Relaxed structures from a DFT study of an O vacancy holding one H in amorphous In-Ga-Zn oxide (In:Ga:Zn = 2:1:2)

They can include metastable forms and reference structures, such as a clean host or a free molecule. Learned potentials proposed many of the starting structures, and made any amorphous part.

A periodic cell (Ga14HIn28O90Zn28, charge +1), relaxed in r2SCAN:
161
Lattice="12.618 0 0 0 12.618 0 0 0 12.618" pbc="T T T"
O 8.567 6.763 0.013
O 3.994 10.497 0.004
Zn 5.806 4.314 0.138
In 1.65 9.395 0.172
Ga 6.826 7.254 0.326
O 4.356 3.132 0.666
O 7.614 3.671 0.742
In 10.672 7.971 0.711
O 9.499 9.862 0.72
In 9.399 4.929 0.75
O 11.33 5.885 0.77
O 2.977 7.915 0.882
O 12.325 12.531 0.914
O 5.615 6.018 1.108
Zn 5.303 1.588 1.231
O 12.34 9.321 1.232
O 6.492 8.764 1.307
Ga 8.296 0.475 1.45
O 1.371 5.093 1.421
O 7.146 11.586 1.385
In 10.97 11.151 1.633
Zn 2.843 3.647 1.747
Ga 7.886 9.909 1.656
O 1.821 1.905 1.771
In 4.283 9.373 1.813
O 2.23 10.485 2.093
Zn 12.337 1.477 2.167
O 7.021 1.542 2.258
Zn 12.284 4.798 2.326
Zn 2.453 6.55 2.329
O 11.377 3.08 2.424
O 9.732 0.068 2.482
O 4.44 0.5 2.611
Ga 7.603 3.311 2.69
O 8.786 4.924 2.738
O 10.274 7.652 2.728
In 2.302 12.575 2.719
Zn 5.977 11.9 2.966
O 3.461 4.857 3.151
Zn 5.344 5.618 3.187
In 0.722 9.412 3.189
O 4.08 7.689 3.269
O 8.496 9.754 3.383
O 5.195 10.187 3.498
O 0.456 0.376 3.599
O 1.19 7.405 3.606
O 11.494 10.474 3.611
Ga 9.713 6.18 3.652
O 6.218 3.864 3.816
O 11.32 5.347 4.06
Zn 8.938 0.62 4.209
O 8.684 2.597 4.193
Zn 10.624 3.282 4.169
O 6.372 6.813 4.338
Zn 4.504 1.329 4.389
Ga 5.459 8.486 4.377
In 10.23 8.95 4.369
O 7.293 12.075 4.52
O 3.099 12.53 4.77
Ga 2.945 4.318 4.853
Zn 2.95 7.467 4.939
O 1.288 10.277 5.004
Ga 7.831 10.37 4.97
O 1.134 4.409 5.132
In 12.033 12.013 5.055
In 0.127 6.397 5.229
O 9.227 7.071 5.218
O 3.426 2.608 5.424
H 5.802 1.395 5.522
O 10.161 0.282 5.637
In 7.173 3.293 5.62
O 6.797 9.066 5.64
In 3.258 10.664 5.715
O 3.688 5.745 5.761
Ga 7.495 6.827 5.803
O 4.167 8.772 5.785
O 11.592 8.238 5.861
Zn 2.078 0.977 5.978
O 9.359 10.032 6.017
O 10.975 3.303 6.084
Zn 6.244 12.47 6.131
O 1.596 7.423 6.374
O 0.251 0.997 6.481
O 8.129 5.011 6.464
In 0.626 9.281 6.818
O 4.939 11.259 6.837
In 0.427 3.486 6.901
Zn 10.036 1.858 6.964
In 10.158 5.109 7.015
Zn 5.139 5.678 6.983
O 11.866 11.007 6.984
O 12.232 5.517 7.199
Zn 5.522 9.215 7.165
Zn 9.515 11.661 7.156
O 8.094 2.207 7.262
O 5.825 3.861 7.297
O 6.432 7.068 7.279
Zn 2.514 6.09 7.476
O 7.555 12.005 7.488
In 4.108 2.667 7.563
In 10.281 8.782 7.617
O 2.234 10.343 7.591
O 2.899 0.943 7.78
O 2.518 4.082 7.846
Ga 12.213 12.597 7.919
O 10.443 0.411 8.371
O 10.197 6.818 8.363
Zn 4.368 12.298 8.351
Ga 7.417 1.015 8.561
O 5.553 1.24 8.623
In 7.736 4.079 8.635
O 0.104 2.613 8.748
O 9.874 3.901 8.714
O 12.253 8.541 8.689
O 4.271 6.238 8.754
Ga 12.234 6.591 8.766
O 9.25 9.936 8.94
O 5.954 9.215 9.025
O 1.462 6.424 9.096
Zn 7.452 10.618 9.053
In 6.105 7.088 9.418
O 0.687 12.351 9.359
In 1.746 1.604 9.519
In 2.126 10.634 9.579
O 7.74 5.875 9.718
O 3.498 2.628 9.89
In 3.457 4.695 9.916
O 8.123 12.565 9.909
O 7.448 2.518 10.008
O 3.986 11.5 10.051
In 11.384 3.396 10.231
Ga 9.911 0.19 10.256
O 11.716 5.637 10.321
O 3.094 8.899 10.409
In 9.638 6.264 10.464
Ga 2.142 7.388 10.458
In 5.417 2.263 10.633
Zn 12.041 9.038 10.607
O 5.39 4.365 10.841
O 11.131 1.403 10.926
In 5.095 9.717 10.954
O 10.665 11.308 11.039
Zn 9.246 9.903 11.07
O 10.381 8.212 11.211
O 0.773 10.414 11.201
O 7.19 10.363 11.15
O 1.961 0.683 11.522
O 0.608 3.535 11.492
O 9.722 4.143 11.479
O 2.743 5.889 11.458
O 5.639 7.606 11.471
In 12.494 12.379 11.474
O 0.699 7.704 11.625
Zn 8.455 2.659 11.713
Zn 7.106 12.214 11.709
Zn 3.692 12.33 11.848
O 5.432 0.686 12.007
In 0.475 5.559 12.115
O 8.555 0.844 12.323
Zn 4.148 6.67 12.531
Zn 1.466 2.262 12.564

A periodic cell (Ga14HIn28O90Zn28, charge +1), relaxed in HSE06:
161
Lattice="12.618 0 0 0 12.618 0 0 0 12.618" pbc="T T T"
Zn 5.793 4.308 0.163
In 1.617 9.379 0.184
Ga 6.818 7.254 0.311
O 4.355 3.133 0.716
In 9.377 4.951 0.742
In 10.673 7.976 0.71
O 9.514 9.869 0.723
O 7.615 3.679 0.758
O 11.317 5.892 0.769
O 2.97 7.927 0.866
O 12.287 12.523 0.893
O 5.603 6.03 1.094
Zn 5.307 1.583 1.242
O 12.341 9.311 1.244
O 6.507 8.767 1.278
Ga 8.299 0.474 1.449
O 1.369 5.11 1.424
O 7.159 11.586 1.379
Ga 7.892 9.909 1.645
In 10.969 11.147 1.652
O 1.823 1.882 1.766
Zn 2.829 3.644 1.775
In 4.28 9.371 1.789
O 2.224 10.489 2.081
Zn 12.357 1.457 2.173
O 7.038 1.545 2.266
Zn 12.273 4.793 2.319
Zn 2.444 6.562 2.338
O 9.725 0.055 2.483
O 11.419 3.064 2.467
O 4.441 0.494 2.628
Ga 7.62 3.31 2.7
O 8.823 4.909 2.736
O 10.275 7.653 2.719
In 2.318 12.564 2.734
Zn 5.984 11.889 2.956
O 3.448 4.852 3.181
Zn 5.336 5.607 3.189
In 0.731 9.418 3.194
O 4.054 7.702 3.257
O 8.507 9.753 3.367
O 5.218 10.165 3.447
O 0.466 0.328 3.59
Ga 9.723 6.185 3.646
O 1.18 7.418 3.618
O 11.501 10.46 3.614
O 6.252 3.874 3.833
O 11.324 5.36 4.071
Zn 8.927 0.611 4.203
O 8.694 2.596 4.21
Zn 10.635 3.296 4.189
O 6.34 6.818 4.339
Zn 4.497 1.327 4.404
Ga 5.437 8.492 4.359
In 10.23 8.945 4.359
O 7.286 12.056 4.525
O 3.094 12.523 4.783
Ga 2.94 4.33 4.884
Zn 2.941 7.478 4.946
Ga 7.831 10.35 4.948
O 1.292 10.258 5.01
In 12.032 12.003 5.051
O 1.135 4.418 5.18
In 0.121 6.402 5.235
O 9.198 7.092 5.18
O 3.424 2.616 5.437
H 5.807 1.396 5.537
O 10.161 0.257 5.62
In 7.201 3.311 5.63
O 6.782 9.065 5.619
O 3.686 5.758 5.779
Ga 7.483 6.845 5.784
O 4.152 8.801 5.765
In 3.228 10.675 5.757
O 11.575 8.229 5.859
Zn 2.077 0.998 5.979
O 9.347 10.012 6.005
O 10.985 3.307 6.117
Zn 6.247 12.448 6.138
O 1.579 7.424 6.374
O 0.252 0.968 6.484
O 8.146 5.024 6.466
In 0.61 9.267 6.813
O 4.923 11.258 6.848
Zn 10.046 1.821 6.926
In 0.425 3.527 6.941
Zn 5.147 5.671 6.991
O 11.866 10.985 6.961
In 10.156 5.091 7.053
Zn 5.518 9.213 7.149
O 12.214 5.532 7.207
Zn 9.509 11.635 7.153
O 8.113 2.22 7.271
O 5.838 3.854 7.294
O 6.436 7.07 7.268
Zn 2.523 6.108 7.488
O 7.554 12.018 7.501
In 4.114 2.677 7.563
In 10.271 8.765 7.604
O 2.198 10.334 7.605
O 2.909 0.961 7.778
O 2.549 4.095 7.861
Ga 12.228 12.553 7.906
O 10.467 0.393 8.345
O 10.185 6.821 8.362
Zn 4.372 12.313 8.358
Ga 7.423 1.031 8.562
O 5.557 1.251 8.623
In 7.74 4.083 8.645
O 12.231 8.542 8.682
O 0.141 2.654 8.774
O 9.867 3.94 8.766
O 4.293 6.228 8.765
Ga 12.228 6.601 8.772
O 9.251 9.941 8.905
O 5.95 9.209 9.016
Zn 7.453 10.621 9.047
O 1.454 6.452 9.086
In 6.114 7.1 9.403
O 0.695 12.339 9.351
In 1.753 1.585 9.503
In 2.13 10.617 9.588
O 7.735 5.881 9.709
O 3.487 2.627 9.899
In 3.478 4.691 9.919
O 8.151 12.599 9.904
O 7.433 2.534 10.008
O 3.978 11.49 10.041
Ga 9.943 0.182 10.21
In 11.393 3.398 10.257
O 11.713 5.646 10.323
O 3.096 8.889 10.397
In 9.638 6.248 10.452
Ga 2.136 7.386 10.46
In 5.41 2.262 10.621
Zn 12.029 9.041 10.599
O 11.15 1.39 10.897
O 5.376 4.34 10.865
In 5.097 9.713 10.942
Zn 9.253 9.906 11.048
O 10.686 11.297 10.988
O 7.186 10.386 11.119
O 10.371 8.205 11.216
O 0.785 10.407 11.206
O 2.742 5.885 11.439
O 1.95 0.679 11.504
O 0.561 3.55 11.548
O 9.727 4.145 11.496
O 5.645 7.613 11.452
In 12.493 12.367 11.467
O 0.695 7.698 11.626
Zn 8.448 2.668 11.716
Zn 7.122 12.236 11.696
Zn 3.702 12.323 11.835
O 5.429 0.703 11.998
In 0.461 5.567 12.128
O 8.552 0.86 12.334
Zn 4.145 6.687 12.507
Zn 1.463 2.247 12.554
O 8.553 6.758 12.616
O 4.028 10.496 12.611

A periodic cell (Ga14HIn28O90Zn28, net moment 1 μB), relaxed in r2SCAN:
161
Lattice="12.618 0 0 0 12.618 0 0 0 12.618" pbc="T T T"
O 4.264 10.43 0.042
Zn 5.839 4.283 0.121
In 1.536 9.285 0.095
O 8.632 6.744 0.167
O 7.632 3.815 0.435
Ga 6.881 7.232 0.435
O 4.251 3.262 0.641
In 10.551 7.939 0.737
O 11.306 5.923 0.791
O 9.427 9.873 0.786
O 2.952 7.896 0.854
Zn 5.017 1.579 1.018
In 9.393 4.786 0.954
O 12.343 12.567 0.983
O 5.623 5.99 1.145
O 12.261 9.283 1.184
Ga 8.226 0.452 1.297
O 7.079 11.582 1.364
O 1.322 5.226 1.459
O 6.55 8.688 1.511
In 10.958 11.148 1.532
O 1.587 2.19 1.573
O 6.886 1.638 1.706
Zn 2.711 3.771 1.736
In 4.189 9.362 1.825
Ga 7.855 9.943 1.784
In 1.881 0.024 1.926
O 2.117 10.429 1.9
O 4.03 0.391 2.185
Zn 12.275 1.736 2.167
O 9.68 0.124 2.323
O 11.152 3.248 2.333
Zn 12.222 4.926 2.358
Zn 2.457 6.61 2.364
Zn 5.652 11.892 2.702
O 10.161 7.839 2.776
O 8.911 4.92 3.004
O 3.484 4.9 3.164
Zn 5.45 5.458 3.168
In 0.694 9.428 3.152
O 3.99 7.751 3.295
Ga 6.881 2.239 3.376
O 0.487 0.536 3.516
O 5.114 10.217 3.511
O 8.491 10.168 3.515
O 1.191 7.458 3.647
O 11.524 10.586 3.561
Ga 9.73 6.349 3.734
Zn 4.149 1.202 4.021
Zn 10.115 3.53 3.963
Zn 9.381 0.523 4.12
O 6.073 0.636 4.109
O 6.049 3.693 4.093
O 11.363 5.511 4.076
O 8.483 2.274 4.332
O 6.3 6.771 4.33
Ga 5.442 8.48 4.327
In 10.208 9.148 4.401
Ga 2.952 4.305 4.828
O 3.028 12.466 4.757
Zn 2.946 7.461 4.997
O 1.278 10.281 4.992
In 12.297 12.025 5.045
O 1.15 4.443 5.164
Ga 7.782 10.508 5.202
O 3.409 2.568 5.27
In 0.115 6.49 5.276
O 9.215 7.308 5.252
O 6.826 9.002 5.575
O 10.332 0.2 5.654
In 3.319 10.674 5.653
Ga 7.478 6.933 5.761
O 4.191 8.762 5.791
Zn 2.141 0.999 5.93
O 10.668 3.329 5.935
In 7.226 3.376 5.856
O 3.651 5.664 5.892
O 11.624 8.359 5.856
Zn 6.326 12.494 5.933
O 9.371 10.066 6.13
H 5.848 1.657 6.218
O 8.175 5.155 6.254
O 1.613 7.424 6.437
O 0.321 1.141 6.505
In 0.068 3.384 6.578
O 5.039 11.264 6.775
Zn 9.978 1.752 6.902
In 0.675 9.325 6.857
In 10.045 5.113 7.113
O 12.137 5.494 7.148
Zn 5.149 5.724 7.083
Zn 5.554 9.213 7.142
O 12.067 11.148 7.055
In 4.453 2.51 7.24
O 6.453 7.106 7.303
O 8.164 2.282 7.417
Zn 9.67 11.604 7.354
O 7.628 12.078 7.379
O 5.963 4.007 7.54
Zn 2.539 6.016 7.518
In 10.277 8.701 7.596
O 2.321 10.368 7.599
O 3.054 0.963 7.705
Ga 12.29 0.118 8.019
O 2.935 3.772 8.127
Zn 4.419 12.223 8.316
O 10.506 0.472 8.434
O 10.178 6.814 8.421
Ga 7.449 0.986 8.572
O 0.028 2.827 8.584
O 5.563 1.19 8.721
Ga 12.242 6.535 8.744
O 12.284 8.481 8.654
O 9.793 4.036 8.873
O 4.261 6.302 8.861
O 9.403 10.023 8.909
In 7.66 4.065 8.961
O 6.023 9.244 9.007
In 1.856 2.024 9.096
O 1.475 6.291 9.071
Zn 7.556 10.574 9.058
O 0.885 0.037 9.438
In 6.137 7.122 9.445
In 2.167 10.684 9.589
O 7.751 5.936 9.85
O 8.164 12.443 9.843
In 3.58 4.586 9.99
O 7.472 2.357 10.092
O 4.055 11.461 10.051
In 11.433 3.412 10.27
O 11.745 5.662 10.329
Ga 2.24 7.307 10.379
O 3.098 8.889 10.425
Ga 9.858 0.242 10.519
In 5.353 2.141 10.603
O 3.2 2.467 10.618
In 9.679 6.185 10.587
Zn 12.042 8.951 10.56
O 5.504 4.219 10.721
O 11.221 1.412 10.948
In 5.154 9.663 10.946
Zn 9.297 9.919 11.135
O 0.726 10.401 11.101
O 10.37 8.216 11.22
O 7.278 10.287 11.157
O 10.676 11.364 11.256
O 0.666 3.565 11.422
O 2.831 5.862 11.45
O 0.746 7.647 11.52
O 5.711 7.594 11.537
In 12.605 12.444 11.504
O 9.867 4.137 11.586
Zn 7.097 12.147 11.621
Zn 8.47 2.706 11.746
Zn 3.779 12.174 11.915
O 5.476 0.592 11.951
In 0.462 5.545 12.123
O 8.663 0.77 12.178
Zn 1.926 2.306 12.237
O 2.043 0.262 12.259
Zn 4.18 6.674 12.568

A periodic cell (Ga14HIn28O90Zn28, net moment 1 μB), relaxed in HSE06:
161
Lattice="12.618 0 0 0 12.618 0 0 0 12.618" pbc="T T T"
O 4.293 10.42 0.036
Zn 5.838 4.279 0.129
O 8.624 6.749 0.147
In 1.499 9.265 0.114
O 7.633 3.801 0.433
Ga 6.875 7.236 0.414
O 4.261 3.255 0.672
In 10.55 7.944 0.73
O 11.288 5.925 0.786
O 2.942 7.905 0.842
O 9.452 9.893 0.78
In 9.355 4.822 0.922
Zn 5.027 1.569 1.032
O 12.335 12.534 0.966
O 5.619 5.999 1.124
O 12.26 9.272 1.208
Ga 8.24 0.454 1.305
O 7.099 11.586 1.372
O 1.314 5.232 1.454
O 6.579 8.691 1.477
O 1.598 2.175 1.571
In 10.966 11.142 1.578
O 6.893 1.623 1.742
Zn 2.71 3.774 1.742
In 4.176 9.367 1.811
Ga 7.867 9.946 1.768
In 1.884 0.012 1.893
O 2.109 10.421 1.891
O 4.021 0.38 2.195
Zn 12.306 1.718 2.183
O 9.683 0.111 2.339
O 11.197 3.22 2.387
Zn 12.207 4.916 2.351
Zn 2.441 6.617 2.363
Zn 5.669 11.899 2.708
O 10.171 7.84 2.76
O 8.945 4.924 2.974
O 3.466 4.901 3.186
Zn 5.434 5.456 3.17
In 0.71 9.433 3.167
O 3.973 7.768 3.281
Ga 6.875 2.228 3.408
O 0.509 0.479 3.5
O 8.512 10.147 3.497
O 5.154 10.195 3.455
O 11.537 10.568 3.578
Ga 9.743 6.352 3.718
O 1.188 7.468 3.66
Zn 4.131 1.174 4.039
Zn 10.117 3.535 3.966
Zn 9.369 0.525 4.131
O 6.06 0.636 4.136
O 6.069 3.695 4.112
O 11.372 5.53 4.079
O 6.277 6.782 4.319
Ga 5.426 8.491 4.311
O 8.481 2.273 4.351
In 10.215 9.132 4.392
O 3.033 12.454 4.822
Ga 2.943 4.313 4.854
Zn 2.94 7.474 4.993
O 1.275 10.271 5.007
In 12.305 12.02 5.045
O 1.148 4.447 5.209
O 9.194 7.321 5.209
Ga 7.795 10.478 5.171
O 3.407 2.578 5.282
In 0.112 6.488 5.285
O 10.349 0.193 5.648
O 6.815 9.001 5.558
Ga 7.47 6.936 5.732
In 3.284 10.676 5.726
O 4.18 8.786 5.775
In 7.241 3.386 5.869
O 3.649 5.675 5.904
O 11.609 8.348 5.861
Zn 2.147 1.03 5.952
O 10.672 3.335 5.955
Zn 6.306 12.475 5.955
O 9.375 10.051 6.111
H 5.835 1.687 6.225
O 8.198 5.161 6.206
O 1.598 7.438 6.432
O 0.321 1.156 6.518
In 0.053 3.399 6.605
O 5.023 11.253 6.808
Zn 9.979 1.742 6.889
In 0.647 9.319 6.857
O 12.079 11.153 7.036
In 10.029 5.106 7.129
O 12.109 5.506 7.149
Zn 5.162 5.711 7.081
Zn 5.561 9.212 7.129
In 4.464 2.516 7.246
O 6.465 7.1 7.285
Zn 9.661 11.596 7.338
O 8.17 2.28 7.417
O 7.622 12.084 7.387
O 5.992 4.006 7.549
Zn 2.561 6.081 7.529
In 10.26 8.689 7.585
O 2.279 10.348 7.628
O 3.06 0.976 7.722
Ga 12.307 0.105 8.012
O 2.971 3.759 8.148
Zn 4.416 12.24 8.338
O 10.524 0.462 8.421
O 10.152 6.816 8.412
Ga 7.446 0.997 8.571
O 0.055 2.865 8.604
O 12.257 8.477 8.648
O 5.564 1.2 8.731
Ga 12.236 6.538 8.74
O 9.776 4.044 8.884
O 4.281 6.294 8.85
O 9.395 10.021 8.873
In 7.653 4.062 8.991
O 6.023 9.233 9.003
In 1.864 2.026 9.095
O 1.468 6.317 9.065
Zn 7.555 10.587 9.051
O 0.885 0.036 9.438
In 6.144 7.13 9.422
In 2.174 10.662 9.61
O 7.744 5.94 9.844
O 8.184 12.471 9.836
In 3.592 4.592 9.985
O 7.457 2.361 10.1
O 4.048 11.445 10.055
In 11.434 3.417 10.283
O 11.733 5.67 10.319
Ga 9.898 0.234 10.441
Ga 2.223 7.306 10.395
O 3.103 8.873 10.414
In 5.338 2.141 10.607
O 3.183 2.474 10.624
In 9.676 6.187 10.565
Zn 12.028 8.961 10.551
O 5.49 4.202 10.73
O 11.229 1.41 10.929
In 5.163 9.659 10.939
Zn 9.298 9.933 11.132
O 7.276 10.313 11.129
O 0.74 10.387 11.112
O 10.36 8.216 11.223
O 10.704 11.354 11.162
O 2.839 5.862 11.432
O 0.63 3.579 11.457
O 0.732 7.637 11.529
O 5.719 7.6 11.512
In 12.599 12.428 11.498
O 9.86 4.147 11.579
Zn 7.123 12.175 11.614
Zn 8.48 2.687 11.752
O 5.471 0.602 11.948
Zn 3.785 12.16 11.919
In 0.434 5.547 12.133
O 8.677 0.76 12.192
Zn 1.91 2.306 12.234
O 2.038 0.249 12.256
Zn 4.18 6.698 12.545

A periodic cell (Ga14HIn28O90Zn28, charge -1), relaxed in r2SCAN:
161
Lattice="12.618 0 0 0 12.618 0 0 0 12.618" pbc="T T T"
O 4.296 10.435 0.042
O 8.654 6.66 0.12
Zn 5.807 4.194 0.367
Ga 6.899 7.178 0.368
O 11.383 5.906 0.667
In 10.656 7.929 0.707
O 9.503 9.827 0.741
O 4.28 3.101 0.83
O 7.693 3.594 0.833
In 9.569 4.75 0.866
O 3.032 7.869 0.865
O 12.315 12.561 0.916
O 5.631 5.991 1.125
O 12.336 9.255 1.134
Zn 5.176 1.485 1.205
O 1.364 5.18 1.339
O 6.551 8.659 1.386
O 7.138 11.512 1.408
Ga 8.226 0.431 1.482
O 1.59 2.143 1.562
In 10.953 11.171 1.551
Ga 7.893 9.856 1.688
Zn 2.719 3.712 1.779
In 4.285 9.35 1.821
O 2.179 10.423 1.857
In 1.966 0.009 1.98
Zn 12.244 1.669 2.039
O 11.152 3.237 2.183
Zn 12.284 4.908 2.226
O 6.865 1.428 2.255
Zn 2.431 6.597 2.31
O 4.176 0.282 2.361
O 9.706 0.064 2.469
Ga 7.486 3.207 2.692
O 10.273 7.649 2.768
O 8.891 4.83 2.871
Zn 5.914 11.909 2.947
In 0.76 9.422 3.08
O 3.388 4.959 3.151
Zn 5.323 5.688 3.154
O 4.069 7.691 3.325
O 0.421 0.492 3.435
O 8.516 9.688 3.411
O 5.179 10.182 3.51
O 11.55 10.532 3.524
O 1.164 7.419 3.573
O 6.156 3.961 3.678
Ga 9.723 6.201 3.712
Zn 10.288 3.399 3.932
O 11.383 5.366 3.974
Zn 4.194 1.074 4.144
Zn 8.951 0.548 4.228
O 8.486 2.486 4.186
O 6.373 6.852 4.346
In 10.316 9.034 4.319
Ga 5.457 8.516 4.423
O 7.337 12.012 4.486
Ga 2.947 4.297 4.8
O 2.872 12.421 4.756
Zn 2.952 7.435 4.999
O 1.262 10.164 4.971
Ga 7.865 10.337 4.992
In 12.164 12.08 4.983
H 5.55 0.925 5.08
O 3.312 2.547 5.151
In 0.084 6.442 5.191
O 1.167 4.471 5.259
O 9.216 6.87 5.38
O 10.218 0.25 5.624
In 6.876 3.187 5.599
O 6.771 9.117 5.692
In 3.221 10.662 5.706
Ga 7.398 6.663 5.847
O 11.566 8.251 5.826
O 4.145 8.769 5.821
Zn 2.142 1.069 5.945
O 10.657 3.333 5.884
O 3.658 5.641 5.888
O 9.419 10.017 5.996
Zn 6.228 12.366 6.082
O 0.283 1.138 6.438
O 1.565 7.357 6.372
O 7.864 4.901 6.53
In 0.015 3.37 6.585
In 0.617 9.269 6.818
Zn 9.882 1.811 6.876
O 4.898 11.238 6.889
In 9.949 5.146 6.979
O 12.042 11.156 6.965
O 12.065 5.489 7.097
In 4.551 2.709 7.173
Zn 5.49 9.251 7.203
Zn 9.627 11.613 7.216
O 8.033 2.205 7.317
Zn 4.968 5.756 7.254
O 6.346 7.094 7.305
Zn 2.248 5.737 7.385
O 7.579 11.999 7.459
In 10.218 8.692 7.572
O 2.225 10.316 7.623
O 3.096 1.143 7.681
Ga 12.326 0.112 7.956
O 2.836 3.892 8.105
O 10.524 0.447 8.37
O 5.565 4.258 8.384
O 10.102 6.794 8.382
Zn 4.352 12.364 8.356
Ga 7.451 0.978 8.587
O 0.005 2.782 8.557
O 12.192 8.48 8.593
O 5.585 1.233 8.694
O 9.82 3.924 8.699
Ga 12.17 6.528 8.698
In 7.678 4.063 8.769
O 9.38 10.059 8.834
O 1.392 6.341 8.986
O 6.04 9.242 9.039
Zn 7.538 10.622 9.045
In 1.875 2.139 9.117
O 4.127 6.579 9.054
O 0.906 0.066 9.396
In 6.178 7.127 9.452
In 2.189 10.707 9.599
O 7.766 5.906 9.817
In 3.862 4.59 9.917
O 8.206 12.516 9.902
O 7.502 2.427 10.075
Ga 2.476 7.252 10.147
O 4.063 11.508 10.062
In 11.386 3.402 10.201
Ga 9.987 0.197 10.256
O 11.688 5.622 10.284
O 3.1 8.935 10.518
Zn 12.127 8.891 10.533
In 5.432 2.159 10.636
O 3.282 2.501 10.597
In 9.649 6.228 10.568
O 11.194 1.418 10.917
In 5.19 9.68 10.957
O 5.549 4.2 11.094
Zn 9.344 9.934 11.085
O 7.325 10.312 11.146
O 0.739 10.406 11.084
O 10.718 11.36 11.116
O 10.404 8.216 11.189
O 0.674 3.498 11.338
O 2.862 5.805 11.361
O 0.853 7.62 11.402
O 9.744 4.092 11.516
O 5.732 7.582 11.513
In 0.009 12.441 11.472
Zn 7.195 12.159 11.706
Zn 8.47 2.614 11.757
In 0.613 5.535 11.948
Zn 3.848 12.207 11.94
O 5.542 0.62 12.026
Zn 1.987 2.293 12.22
O 2.088 0.254 12.278
O 8.594 0.8 12.374
Zn 4.187 6.627 12.5
In 1.66 9.232 12.607

A periodic cell (Ga14HIn28O90Zn28, charge -1), relaxed in HSE06:
161
Lattice="12.618 0 0 0 12.618 0 0 0 12.618" pbc="T T T"
O 4.33 10.427 0.035
O 8.642 6.669 0.115
Zn 5.802 4.199 0.379
Ga 6.89 7.184 0.361
O 11.364 5.913 0.674
In 10.658 7.933 0.712
O 9.524 9.843 0.746
O 7.691 3.607 0.849
O 4.297 3.101 0.872
In 9.529 4.797 0.853
O 3.021 7.877 0.859
O 12.294 12.542 0.89
O 5.62 6.004 1.114
Zn 5.175 1.471 1.215
O 12.338 9.236 1.15
O 1.36 5.184 1.338
O 6.57 8.665 1.368
O 7.147 11.513 1.41
Ga 8.227 0.427 1.485
O 1.602 2.125 1.555
In 10.96 11.172 1.583
Ga 7.902 9.86 1.68
Zn 2.718 3.71 1.787
In 4.277 9.346 1.806
O 2.169 10.417 1.835
In 1.97 12.614 1.94
Zn 12.267 1.651 2.034
O 11.19 3.211 2.229
Zn 12.269 4.89 2.214
O 6.876 1.43 2.258
Zn 2.422 6.598 2.319
O 4.16 0.269 2.365
O 9.701 0.05 2.472
Ga 7.491 3.203 2.701
O 10.267 7.651 2.769
O 8.927 4.824 2.869
Zn 5.913 11.894 2.942
In 0.781 9.42 3.085
O 3.37 4.955 3.172
Zn 5.315 5.686 3.155
O 4.053 7.698 3.318
O 0.439 0.439 3.411
O 8.539 9.692 3.394
O 5.197 10.157 3.47
O 11.572 10.521 3.53
O 1.153 7.422 3.577
O 6.182 3.976 3.689
Ga 9.742 6.2 3.718
Zn 10.285 3.401 3.939
O 11.401 5.377 3.982
Zn 8.929 0.541 4.223
Zn 4.166 1.061 4.153
O 8.48 2.486 4.201
O 6.356 6.856 4.35
In 10.327 9.036 4.308
Ga 5.443 8.518 4.414
O 7.333 11.99 4.492
Ga 2.951 4.302 4.825
O 2.874 12.408 4.814
H 5.565 0.909 5.046
Zn 2.948 7.445 5.009
O 1.297 10.116 4.97
Ga 7.87 10.316 4.969
In 12.158 12.094 4.969
O 3.302 2.551 5.144
In 0.079 6.448 5.197
O 1.189 4.495 5.356
O 9.204 6.855 5.375
O 10.219 0.24 5.603
In 6.869 3.197 5.609
O 6.764 9.118 5.673
Ga 7.39 6.657 5.838
O 11.556 8.252 5.82
O 4.144 8.781 5.814
In 3.206 10.659 5.754
O 10.648 3.345 5.904
O 3.667 5.646 5.9
Zn 2.143 1.094 5.956
O 9.42 10.003 5.976
Zn 6.22 12.346 6.084
O 0.281 1.17 6.447
O 1.549 7.356 6.368
O 7.858 4.902 6.532
In 12.604 3.387 6.615
Zn 9.873 1.792 6.843
In 0.611 9.259 6.804
O 4.893 11.229 6.912
O 12.079 11.165 6.915
In 9.927 5.15 7.002
O 12.03 5.505 7.098
In 4.573 2.712 7.181
Zn 5.504 9.243 7.196
Zn 9.608 11.603 7.206
O 8.047 2.217 7.337
Zn 4.97 5.756 7.275
O 6.353 7.095 7.304
Zn 2.222 5.707 7.362
O 7.572 12.017 7.469
In 10.214 8.686 7.555
O 2.198 10.297 7.641
O 3.113 1.156 7.684
Ga 12.345 0.094 7.934
O 2.868 3.888 8.117
O 10.548 0.441 8.335
O 5.577 4.256 8.401
O 10.079 6.812 8.377
Zn 4.357 12.37 8.369
Ga 7.45 0.994 8.594
O 0.039 2.84 8.585
O 12.179 8.478 8.58
O 5.588 1.236 8.715
O 9.808 3.972 8.74
Ga 12.17 6.532 8.693
In 7.673 4.065 8.79
O 9.388 10.075 8.784
O 1.393 6.351 8.967
O 6.048 9.233 9.044
Zn 7.551 10.626 9.047
In 1.889 2.134 9.095
O 4.146 6.572 9.067
O 0.906 0.061 9.382
In 6.185 7.131 9.447
In 2.195 10.676 9.608
O 7.761 5.912 9.829
In 3.863 4.592 9.916
O 8.233 12.547 9.895
O 7.484 2.441 10.093
Ga 2.48 7.242 10.134
O 4.05 11.491 10.059
Ga 10.019 0.194 10.2
In 11.393 3.413 10.224
O 11.682 5.64 10.279
In 9.652 6.227 10.543
O 3.105 8.918 10.509
Zn 12.117 8.885 10.521
In 5.416 2.165 10.639
O 3.258 2.502 10.595
O 11.209 1.411 10.886
In 5.196 9.675 10.95
O 5.515 4.185 11.109
Zn 9.351 9.949 11.105
O 7.332 10.339 11.125
O 0.75 10.393 11.086
O 10.741 11.354 11.052
O 10.393 8.215 11.198
O 2.857 5.806 11.347
O 0.632 3.524 11.388
O 0.845 7.613 11.398
O 9.752 4.098 11.534
O 5.737 7.592 11.502
In 0.005 12.422 11.457
Zn 7.206 12.188 11.691
Zn 8.474 2.619 11.764
Zn 3.848 12.19 11.933
O 5.53 0.63 12.018
In 0.605 5.547 11.961
Zn 1.958 2.291 12.21
O 2.078 0.241 12.271
O 8.591 0.81 12.388
Zn 4.18 6.648 12.48
In 1.625 9.207 12.617
